Relaxed surfaces of Ti4Sn5O18 (P321)

Miller indices refer to the conventional cell with roughly a = 8.7 Å, c = 4.6 Å. A slab's termination, or an adsorbate's site, needn't be the most stable one. Unless it was free, the lattice is the bulk crystal's, which may come from another functional.

A (10-10) slab (36 O, 10 Sn and 8 Ti atoms), relaxed in r2SCAN with the first 22 atoms held:
54
Lattice="4.5739 0 0 0 8.7231 0 0 0 29.0276" pbc="T T F"
O 3.325 1.518 11.629
O 3.506 4.404 11.631
O 3.325 7.202 11.624
O 1.068 5.758 12.412
O 1.068 2.923 12.486
O 1.191 8.523 12.464
Sn 0 1.23 13.268
Ti 0 4.362 13.268
Ti 2.287 6.954 13.268
O 3.506 2.923 14.049
O 3.506 5.758 14.123
O 3.383 8.523 14.071
O 1.249 1.518 14.906
O 1.068 4.404 14.904
O 1.249 7.202 14.911
Ti 2.287 3.065 15.513
Sn 2.318 0 15.786
Sn 0 5.928 15.98
O 3.383 1.585 16.47
O 3.325 4.365 16.549
O 3.383 7.338 16.816
O 1.191 2.976 17.273
O 1.604 5.99 7.128
O 0.973 0.079 7.421
O 0.926 3.033 7.381
Ti 1.994 7.488 8.052
Sn 2.158 4.371 8.177
Sn 0.086 1.585 8.474
O 3.302 0.054 8.948
O 3.429 5.856 8.864
O 3.265 2.943 9.156
O 1.159 7.316 9.75
O 1.242 4.378 10.014
O 1.162 1.578 10.161
Sn 4.504 5.882 10.551
Sn 2.295 0.01 10.755
Ti 2.265 3.071 11.007
O 1.237 0.012 17.535
O 1.163 5.949 17.62
Sn 0.033 1.552 18.143
Sn 2.216 4.375 18.288
Ti 2.212 7.432 18.578
O 3.335 2.856 19.144
O 3.322 5.867 19.11
O 3.496 0.014 19.195
O 1.164 7.271 20.037
O 0.988 1.427 20.07
O 1.211 4.23 20.092
Sn 4.491 5.637 20.72
Ti 4.367 0.08 20.835
Ti 2.541 2.757 20.826
O 3.44 4.128 21.59
O 3.264 1.311 21.653
O 3.957 7.251 21.753

A (10-10) slab (36 O, 10 Sn and 8 Ti atoms), relaxed in r2SCAN:
54
Lattice="4.5739 0 0 0 8.7231 0 0 0 29.3519" pbc="T T F"
O 1.708 1.773 7.448
O 0.994 7.518 7.364
O 1.278 4.482 7.648
Sn 2.194 0.065 8.346
Sn 0.234 6.018 8.391
Ti 2.108 3.158 8.545
O 3.255 7.166 9.119
O 3.455 1.427 9.203
O 3.587 4.426 9.189
O 1.063 2.892 10.076
O 1.218 8.501 10.097
O 1.123 5.729 10.187
Sn 4.561 1.193 10.872
Ti 4.466 4.281 10.857
Ti 2.323 6.977 10.929
O 3.484 2.888 11.664
O 3.518 5.734 11.743
O 3.403 8.48 11.719
O 1.245 1.477 12.516
O 1.049 4.34 12.54
O 1.265 7.175 12.548
Ti 2.226 3.039 13.152
Sn 2.318 8.7 13.434
Sn 0.013 5.876 13.597
O 3.389 1.547 14.106
O 3.318 4.33 14.169
O 3.389 7.291 14.443
O 1.185 2.93 14.909
O 1.185 5.909 15.246
O 1.256 8.692 15.183
Sn 4.561 1.514 15.755
Sn 2.256 4.339 15.918
Ti 2.348 7.401 16.2
O 3.309 2.814 16.804
O 3.329 5.838 16.836
O 3.525 8.701 16.812
O 1.056 1.372 17.609
O 1.171 4.118 17.633
O 1.09 7.249 17.688
Ti 2.251 2.616 18.423
Sn 0.013 5.555 18.48
Ti 0.108 8.643 18.495
O 3.451 1.367 19.165
O 3.356 4.139 19.255
O 3.511 7.253 19.276
O 1.119 5.788 20.149
O 0.986 0.064 20.163
O 1.319 2.805 20.233
Ti 2.466 7.52 20.807
Sn 4.34 1.656 20.961
Sn 2.38 4.427 21.005
O 3.296 0.12 21.704
O 2.866 6.135 21.904
O 3.58 3.157 21.988

A (10-11) slab (54 O, 15 Sn and 12 Ti atoms), relaxed in r2SCAN with the first 34 atoms held:
81
Lattice="8.7231 0 0 4.3616 8.8312 0 0 0 26.5176" pbc="T T F"
O 8.68 1.522 11.107
O 2.844 1.614 11.263
O 5.883 1.61 11.265
Ti 6.13 3.553 11.302
O 2.844 5.493 11.342
O 5.883 5.497 11.34
O 8.68 5.585 11.498
Sn 7.157 7.058 11.854
O 5.747 8.39 12.439
Ti 1.296 1.633 12.465
Sn 4.362 1.415 12.633
O 11.5 8.094 12.619
O 8.72 8.192 12.627
O 4.562 3.434 12.656
O 10.162 3.517 12.75
O 7.327 3.453 12.788
Sn 3.132 4.738 13.259
Ti 8.723 4.738 13.259
O 7.327 6.023 13.729
O 10.162 5.959 13.768
O 8.72 1.284 13.89
O 2.777 1.382 13.899
O 4.562 6.042 13.861
Sn 4.362 8.061 13.885
O 5.747 1.086 14.078
Ti 10.02 7.843 14.052
Sn 7.157 2.418 14.664
O 8.68 3.891 15.02
O 2.844 3.983 15.175
O 5.883 3.979 15.178
Ti 6.13 5.922 15.215
O 5.883 7.866 15.252
O 11.567 7.862 15.255
O 8.68 7.954 15.41
O 7.182 7.93 7.442
O 8.098 3.317 7.467
Sn 7.272 4.88 8.263
O 5.672 5.989 8.366
O 4.39 1.253 8.528
O 1.442 1.199 8.632
O 8.816 6.054 8.603
Sn 8.775 8.132 8.708
Ti 5.884 8.153 8.674
O 11.442 5.65 8.777
O 7.412 0.959 8.887
Ti 8.542 2.283 9.007
Sn 3.062 2.39 9.438
O 10.132 3.558 9.64
O 4.571 3.68 9.85
O 7.341 3.68 9.889
Sn 4.336 5.689 9.941
O 4.419 7.706 9.891
Ti 10.152 5.457 10.004
O 10.158 7.679 10.038
O 7.175 7.924 10.011
Sn 7.24 0.092 10.754
Sn 2.842 0.577 15.769
O 7.293 1.592 16.535
Ti 10.099 3.92 16.522
O 4.376 1.706 16.648
O 1.393 1.811 16.588
Sn 4.334 3.743 16.583
O 4.577 5.774 16.648
O 7.305 5.818 16.661
O 10.139 5.882 16.714
Sn 11.784 7.021 17.014
Ti 8.756 7.093 17.365
O 7.299 8.378 17.619
O 2.701 3.871 17.732
Ti 6.012 1.376 17.78
O 10.252 8.253 17.777
O 4.396 8.236 17.863
O 8.712 3.593 18.02
O 5.729 3.421 18.066
Sn 8.91 1.557 18.211
Sn 7.11 4.828 18.442
Ti 5.973 7.896 18.827
O 8.488 6.261 18.912
O 7.148 1.476 19.16
O 5.893 6.164 19.378
O 1.34 0.666 19.627

A (11-21) slab (72 O, 20 Sn and 16 Ti atoms), relaxed in r2SCAN with the first 42 atoms held:
108
Lattice="9.8495 0 0 -1.7387 9.6948 0 0 0 27.1725" pbc="T T F"
O 2.582 1.869 11.425
O 8.841 5.037 11.471
O 4.825 8.329 11.609
Sn 7.022 4.166 11.67
Sn 2.861 7.647 11.67
Sn 0.737 0.881 11.914
O 1.153 6.492 11.94
O 5.027 3.457 12.036
O 7.046 9.674 12.127
Ti 4.334 1.681 12.164
Ti 0.89 4.563 12.164
O 6.018 5.86 12.53
Ti 6.458 7.72 12.505
O 2.165 9.37 12.478
O 0.188 2.778 12.567
Ti 4.248 5.078 12.804
O 6.154 1.113 12.984
O 8.311 7.372 13.043
O 2.516 4.225 13.108
O 3.508 6.743 13.509
O 7.346 3.667 13.663
O 1.273 0.27 13.77
O 3.666 1.828 14
O 0.01 5.002 13.991
O 5.838 8.312 14.213
Sn 9.187 3.133 14.403
Sn 1.433 9.562 14.361
O 4.706 4.408 14.582
O 1.115 7.576 14.628
Sn 6.724 0.491 14.827
O 8.688 1.173 14.766
Sn -0.704 6.705 14.827
Sn 2.861 3.42 15.07
O 3.277 9.031 15.096
O 7.151 5.996 15.192
O 1.059 2.518 15.283
Ti 6.458 4.22 15.32
Ti 3.014 7.102 15.32
O 6.028 2.214 15.635
Ti 0.471 0.564 15.662
O 2.312 5.317 15.723
O 8.142 8.399 15.687
O 1.308 8.165 7.394
O 5.497 0.05 7.535
O 5.095 4.782 7.561
O 7.504 6.458 7.615
O 1.523 3.358 7.98
Sn 7.008 4.632 8.083
O 6.776 2.551 8.156
Sn 3.145 7.944 8.152
O -1.353 8.983 8.183
O 2.703 5.88 8.37
O 8.88 3.931 8.519
Sn 4.972 1.595 8.598
O 2.904 0.936 8.697
Sn 0.827 5.079 8.73
O 4.947 7.266 8.696
Sn 6.854 7.978 8.757
Ti 0.337 8.803 8.776
Ti 8.519 2.075 9.182
Ti 4.324 5.125 9.155
O 7.892 0.271 9.326
O 3.932 3.236 9.292
O -0.029 6.764 9.291
Ti 2.101 2.465 9.438
O 0.337 1.71 9.906
O 6.209 4.82 9.924
O 2.276 8.316 9.887
O 1.442 4.178 10.43
O 5.296 1.128 10.521
O 7.247 7.411 10.636
O 7.746 2.458 10.805
O -0.256 8.997 10.797
O 3.748 5.795 11.052
Sn -0.671 7.065 11.22
Sn 7.068 0.531 11.269
Ti 6.435 7.616 15.984
O 2.328 0.223 16.189
O 8.275 3.637 16.176
O 4.639 6.765 16.187
O 5.611 9.267 16.651
O -0.335 6.203 16.772
O 3.46 2.715 16.877
O 5.771 4.365 17.173
O 2.16 7.571 17.189
O -0.133 1.149 17.306
Sn 5.412 2.37 17.633
Sn 1.514 5.699 17.646
O 6.788 6.975 17.744
O 1.015 3.766 17.965
Sn 1.334 9.258 17.953
O 4.965 0.379 18.088
Sn 8.83 3.115 18.121
Sn 4.945 6.025 18.067
O 7.175 1.856 18.378
O 3.235 5.099 18.531
Ti -1.122 6.508 18.461
Ti 5.162 9.386 18.462
Ti 2.734 2.963 18.6
O -0.51 8.592 18.584
O 8.114 4.846 18.834
O 2.24 1.183 18.941
Ti 0.201 0.541 19.036
O 4.524 7.765 18.966
O 0.47 6.312 19.248
O 4.364 2.92 19.293
O 6.731 9.362 19.37
O -0.176 2.152 19.717

A (01-11) slab (54 O, 15 Sn and 12 Ti atoms), relaxed in r2SCAN with the first 33 atoms held:
81
Lattice="8.7231 0 0 -4.3616 8.8312 0 0 0 26.4083" pbc="T T F"
O 4.162 2.44 11.233
O 1.396 2.548 11.311
O 7.284 2.484 11.349
Sn 1.566 4.689 11.263
O 1.585 6.708 11.432
O 4.365 6.671 11.523
O -1.385 6.412 11.611
Ti 3.065 8.095 11.874
Sn 0 7.846 11.989
O 5.879 0.321 12.448
O 2.841 0.316 12.451
O 0.043 0.416 12.602
Ti 0 2.369 12.667
Sn 5.591 2.369 12.667
O 0.043 4.322 12.733
O 2.841 4.422 12.884
O 5.879 4.417 12.887
Sn 4.362 5.723 13.346
Ti -1.296 5.474 13.461
O 2.976 7.157 13.724
O 0.003 6.899 13.812
O -2.777 6.861 13.903
O 1.396 2.19 14.024
O 7.284 2.254 13.986
Sn 1.566 0.049 14.072
O 4.162 2.298 14.102
Ti 2.593 3.553 14.624
O 4.162 4.808 15.146
O 1.396 4.917 15.223
Sn 1.566 7.058 15.175
O 5.947 0.246 15.344
O -1.439 4.853 15.262
O 0.003 0.208 15.435
O 1.06 0.848 7.037
O 1.598 4.578 7.267
O 7.184 0.078 7.505
O -0.786 3.665 7.648
O 4.164 4.314 7.615
Sn 1.125 2.681 7.733
Sn -0.111 5.516 8.13
Ti 3.125 5.623 8.146
Ti 0.031 0.016 8.35
O 1.403 6.836 8.299
O -1.558 6.723 8.478
O 4.441 6.904 8.555
O 5.863 2.014 8.913
Sn 1.426 8.777 8.945
O 2.739 2.158 8.956
O -0.05 1.802 9.172
Sn 4.37 3.299 9.386
Ti -1.335 3.074 9.573
O 5.971 4.487 9.836
O 2.986 4.822 9.835
O 0.097 4.5 9.887
O -2.885 8.647 9.989
Sn -2.778 6.557 10.088
O 3.023 8.62 10.129
O -0.172 8.76 10.132
Ti 2.514 1.153 10.689
O -1.385 8.816 15.505
Ti 7.449 1.531 15.842
Sn 4.459 1.447 15.959
O 2.886 2.675 16.364
O 5.908 2.735 16.405
O 0.036 2.864 16.439
Sn 5.619 4.766 16.58
Ti -0.138 4.787 16.704
O 0.114 6.747 16.719
O 2.877 6.738 16.702
O -2.943 6.913 17.045
Ti -1.274 7.965 17.15
O 7.453 0.874 17.597
Sn 4.202 8.108 17.553
O 4.077 0.481 17.736
Sn 1.468 2.35 17.69
O -1.472 4.808 17.827
O 4.246 4.571 18.021
O 1.494 0.447 18.144
Ti 2.864 5.609 18.217
O 1.368 4.285 18.252
O 3.49 6.992 19.147

A (30-32) slab (126 O, 35 Sn and 28 Ti atoms), relaxed in r2SCAN:
189
Lattice="8.7231 0 0 0 20.4099 0 0 0 27.5785" pbc="T T F"
O 2.687 19.921 7.417
O 2.65 6.281 7.494
O 4.412 1.777 8.193
O 4.296 8.571 8.19
O 1.667 15.037 8.167
O 1.51 1.807 8.322
O 7.578 1.67 8.495
O 1.396 8.414 8.523
Sn 4.278 6.658 8.609
O 4.213 15.42 8.565
Sn 4.262 20.252 8.624
Ti 1.442 20.393 8.648
O 1.456 4.316 8.686
Sn 3.126 3.165 8.769
O 4.595 4.63 8.836
Ti 1.469 6.64 8.817
O 1.504 11.44 8.823
Sn 2.724 16.767 8.794
O 1.279 18.112 8.764
Ti 8.7 3.038 8.859
Sn 2.863 9.789 8.91
O 4.291 11.23 8.89
Ti 1.669 13.454 8.948
O 7.416 4.396 8.979
O 7.166 11.223 9.041
O 4.267 18.173 9.001
O 7.017 17.85 9.198
O 5.961 6.646 9.741
O 0.079 13.446 9.893
O 8.684 20.107 9.885
Ti 5.671 11.54 9.985
O 5.899 13.569 9.999
O 5.723 20.097 9.956
O 2.74 20.358 10.003
O 2.854 6.606 10.095
Ti 6.178 4.613 10.208
O 8.621 6.674 10.162
O 2.936 13.494 10.223
Ti 4.451 14.811 10.218
Sn 8.698 11.355 10.311
Sn 8.663 18.122 10.324
Sn 7.154 1.055 10.393
Ti 5.721 17.995 10.384
Sn 7.151 8.127 10.475
O 0.056 2.57 10.644
O 5.872 2.743 10.605
O 5.744 9.524 10.563
O 2.884 2.736 10.735
Sn 7.446 14.763 10.671
O 0.178 16.119 10.666
O 2.96 16.144 10.721
O 5.828 16.059 10.695
O 8.722 9.375 10.804
O 2.766 9.339 10.872
O 4.544 4.829 11.647
O 4.381 11.574 11.687
O 7.205 11.67 11.661
O 1.484 18.233 11.697
O 7.322 4.802 11.835
O 1.467 4.863 11.776
O 1.379 11.421 11.796
O 7.188 18.255 11.764
O 4.299 18.406 11.912
Ti 1.366 2.963 11.972
Ti 8.714 6.055 11.997
Sn 2.822 19.838 11.983
Sn 4.425 2.851 12.068
Sn 3.134 6.194 12.103
Sn 4.371 9.608 12.084
Sn 2.823 12.798 12.245
Ti 1.771 16.336 12.163
O 1.447 0.885 12.251
Ti 1.304 9.328 12.312
O 4.341 14.292 12.318
O 7.146 0.669 12.367
O 4.36 0.801 12.438
O 1.43 7.45 12.358
O 7.328 7.46 12.372
O 4.572 7.591 12.417
O 1.471 14.411 12.467
O 7.207 14.372 12.59
O 2.82 3.009 13.346
O 0.044 2.885 13.355
O 0.167 16.49 13.437
O 5.785 2.749 13.536
O 2.847 9.608 13.475
O 5.896 9.612 13.453
O 5.791 16.562 13.533
Sn 8.715 0.841 13.631
O 8.714 9.75 13.617
Sn 7.2 11.237 13.617
Ti 5.56 14.657 13.647
O 2.949 16.535 13.578
Ti 6.085 7.688 13.789
Ti 4.429 17.893 13.789
Sn 7.465 17.893 13.789
Ti 5.56 0.719 13.931
Sn 8.715 14.535 13.948
Sn 7.2 4.138 13.961
O 8.714 5.626 13.961
O 5.785 12.627 14.043
O 5.791 19.223 14.046
O 2.949 19.25 14.001
O 2.847 5.767 14.104
O 5.896 5.763 14.125
O 0.167 19.295 14.142
O 2.82 12.367 14.232
O 0.044 12.49 14.224
O 7.207 1.004 14.989
O 1.471 0.964 15.112
O 4.36 14.575 15.14
O 4.572 7.785 15.162
O 1.43 7.925 15.221
O 7.328 7.916 15.207
O 7.146 14.707 15.211
O 4.341 1.084 15.26
Sn 2.823 2.578 15.334
Ti 1.304 6.047 15.266
O 1.447 14.49 15.328
Ti 1.771 19.449 15.415
Sn 4.371 5.768 15.495
Sn 3.134 9.182 15.476
Sn 4.425 12.524 15.51
Ti 8.714 9.321 15.582
Ti 1.366 12.413 15.607
Sn 2.822 15.947 15.595
O 7.322 10.573 15.743
O 4.299 17.379 15.666
O 1.379 3.954 15.782
O 1.467 10.512 15.802
O 7.188 17.531 15.815
O 7.205 3.705 15.917
O 4.381 3.801 15.892
O 4.544 10.547 15.931
O 1.484 17.552 15.882
O 2.766 6.037 16.706
O 8.722 6 16.775
O 2.884 12.639 16.843
Sn 7.446 0.612 16.907
O 0.056 12.805 16.935
O 2.96 19.642 16.857
O 0.178 19.667 16.913
O 5.828 19.726 16.884
O 5.744 5.851 17.016
O 5.872 12.632 16.973
Sn 7.151 7.248 17.104
Sn 7.154 14.32 17.186
Ti 5.721 17.79 17.195
Sn 8.698 4.02 17.267
Sn 8.663 17.663 17.255
Ti 4.451 0.565 17.361
O 2.936 1.881 17.355
O 8.621 8.701 17.417
Ti 6.178 10.763 17.371
O 2.854 8.77 17.483
O 5.899 1.807 17.579
Ti 5.671 3.835 17.594
O 2.74 15.427 17.575
O 5.723 15.689 17.622
O 0.079 1.929 17.686
O 8.684 15.679 17.693
O 5.961 8.73 17.837
O 7.017 17.935 18.38
O 7.166 4.152 18.537
Ti 1.669 1.921 18.631
O 7.416 10.979 18.6
O 4.267 17.613 18.577
O 4.291 4.146 18.688
Sn 2.863 5.586 18.669
O 4.595 10.745 18.742
Ti 8.7 12.337 18.719
O 1.504 3.935 18.755
Ti 1.469 8.735 18.762
Sn 3.126 12.21 18.809
O 1.279 17.673 18.814
Sn 2.724 19.018 18.785
O 1.456 11.06 18.892
Ti 1.442 15.393 18.93
Sn 4.278 8.717 18.969
Sn 4.262 15.533 18.954
O 4.213 20.366 19.014
O 1.396 6.962 19.055
O 7.578 13.706 19.083
O 1.51 13.569 19.257
O 1.667 0.338 19.411
O 4.296 6.805 19.389
O 4.412 13.599 19.385
O 2.65 9.095 20.085
O 2.687 15.865 20.162

A (03-32) slab (126 O, 35 Sn and 28 Ti atoms), relaxed in r2SCAN:
189
Lattice="8.7231 0 0 0 20.4099 0 0 0 27.4893" pbc="T T F"
O 7.236 2.961 7.432
O 5.81 18.821 8.118
O 5.808 11.698 8.18
O 5.864 5.292 8.272
O 8.632 5.075 8.378
O 8.41 11.934 8.405
O 8.427 18.881 8.425
O 5.765 1.042 8.494
O 3.015 5.141 8.472
O 5.991 7.947 8.49
O 3.138 18.469 8.619
Sn 5.715 3.213 8.706
Ti 8.556 3.268 8.663
Sn 4.395 6.613 8.713
O 3.077 8.04 8.709
Ti 7.186 13.173 8.746
O 5.605 14.973 8.659
Sn 4.245 20.124 8.728
O 2.843 1.044 8.786
Ti 7.441 20.305 8.764
O 0.007 1.205 8.947
Ti 7.596 6.471 8.886
O 0.059 7.776 8.909
O 8.383 14.533 8.922
Sn 5.793 16.971 8.853
Sn 5.926 9.932 8.955
O 2.788 14.571 9.097
O 1.443 3.193 9.814
O 1.68 10.197 9.94
O 4.231 3.283 9.998
O 7.289 3.286 10.039
Ti 2.642 4.618 10.125
Sn 1.668 8.156 10.1
Ti 4.214 14.727 10.09
O 1.465 16.851 10.103
O 4.329 10.132 10.156
O 4.326 16.687 10.171
O 7.225 16.901 10.2
O 7.41 9.849 10.272
Sn 0.041 11.333 10.294
Sn 1.13 14.817 10.264
Sn 1.606 1.124 10.37
Ti 2.974 18.047 10.376
Sn 0.008 18.246 10.363
Ti 3.034 11.589 10.534
O 1.531 12.711 10.523
O 7.266 19.761 10.541
O 4.272 6.013 10.617
O 1.44 6.091 10.635
O 7.209 12.682 10.589
O 4.424 12.844 10.617
O 1.554 19.494 10.642
O 4.42 19.472 10.637
O 7.299 6.09 10.691
O 5.784 14.877 11.648
O 5.934 1.509 11.672
O 2.895 14.904 11.663
O 0.03 1.524 11.775
O 0.112 8.097 11.751
O 5.951 8.188 11.834
O 8.528 15.004 11.781
O 2.962 1.265 11.885
Ti 0.085 6.202 11.945
O 2.849 8.246 11.874
Sn 4.332 2.724 12.007
Ti 7.43 2.917 11.957
Sn 5.848 19.901 12.013
O 2.861 4.105 12.15
Sn 5.639 6.134 12.06
Sn 4.444 9.501 12.115
Ti 6.871 16.327 12.096
O 5.873 4.09 12.225
Sn 5.923 12.855 12.179
O 0.027 4.255 12.305
Ti 7.519 9.356 12.309
O 0.079 10.8 12.312
O 3.008 11.046 12.273
O 8.517 17.703 12.303
O 5.97 10.804 12.394
O 2.885 17.778 12.433
O 5.758 17.801 12.391
O 7.32 6.293 13.345
O 1.421 6.232 13.383
O 1.589 13.21 13.397
O 4.187 6.374 13.454
O 4.373 13.214 13.493
Ti 3.063 14.694 13.466
O 4.399 19.839 13.498
O 7.357 12.988 13.632
O 1.527 19.953 13.563
O 7.205 19.983 13.563
Sn 1.554 4.138 13.728
Ti 2.586 7.688 13.745
Sn 0.041 14.48 13.724
Sn 1.201 17.893 13.745
Ti 4.198 17.893 13.745
Sn 0.041 0.895 13.766
Sn 1.554 11.237 13.762
O 7.357 2.387 13.858
O 1.527 15.832 13.926
O 7.205 15.802 13.927
Ti 3.063 0.682 14.023
O 4.373 2.161 13.997
O 4.187 9.001 14.036
O 4.399 15.947 13.992
O 1.589 2.166 14.093
O 1.421 9.144 14.106
O 7.32 9.083 14.144
O 5.97 4.572 15.095
O 2.885 18.008 15.056
O 5.758 17.984 15.098
O 3.008 4.329 15.217
O 0.079 4.575 15.177
Ti 7.519 6.02 15.18
O 0.027 11.12 15.185
O 8.517 18.082 15.186
Sn 5.923 2.52 15.31
O 2.861 11.27 15.34
O 5.873 11.285 15.264
Sn 4.444 5.874 15.374
Sn 5.639 9.241 15.429
Ti 6.871 19.458 15.393
Ti 0.085 9.174 15.545
Ti 7.43 12.458 15.532
Sn 4.332 12.651 15.482
Sn 5.848 15.885 15.476
O 2.849 7.13 15.615
O 2.962 14.111 15.604
O 8.528 0.372 15.709
O 5.951 7.187 15.655
O 0.112 7.279 15.739
O 0.03 13.852 15.714
O 2.895 0.472 15.826
O 5.784 0.499 15.841
O 5.934 13.867 15.817
O 7.299 9.285 16.798
O 1.554 16.291 16.847
O 4.424 2.531 16.872
O 7.209 2.693 16.9
O 1.44 9.285 16.854
O 4.272 9.363 16.872
O 7.266 16.024 16.949
O 4.42 16.313 16.852
O 1.531 2.664 16.966
Ti 3.034 3.786 16.956
Sn 1.606 14.251 17.12
Sn 0.008 17.539 17.127
Ti 2.974 17.738 17.113
Sn 1.13 0.559 17.225
Sn 0.041 4.043 17.196
O 7.41 5.526 17.217
O 4.329 5.243 17.333
O 7.225 18.884 17.289
O 4.326 19.098 17.318
Ti 4.214 0.649 17.399
Sn 1.668 7.22 17.389
Ti 2.642 10.757 17.364
O 1.465 18.934 17.386
O 1.68 5.179 17.55
O 4.231 12.093 17.491
O 7.289 12.089 17.45
O 1.443 12.183 17.675
O 2.788 0.804 18.392
Sn 5.926 5.444 18.534
O 0.007 14.171 18.542
O 8.383 0.842 18.567
O 0.059 7.6 18.58
Ti 7.596 8.905 18.604
Sn 5.793 18.815 18.636
Ti 7.186 2.202 18.743
O 2.843 14.331 18.704
Ti 7.441 15.48 18.725
O 5.605 0.402 18.831
O 3.077 7.335 18.781
Sn 4.395 8.763 18.776
Ti 8.556 12.107 18.826
Sn 5.715 12.163 18.783
Sn 4.245 15.661 18.762
O 3.138 17.316 18.871
O 5.991 7.428 18.999
O 3.015 10.234 19.017
O 5.765 14.334 18.996
O 8.41 3.442 19.084
O 8.632 10.301 19.111
O 8.427 16.904 19.064
O 5.864 10.084 19.218
O 5.808 3.678 19.309
O 5.81 16.964 19.371
O 7.236 12.414 20.057
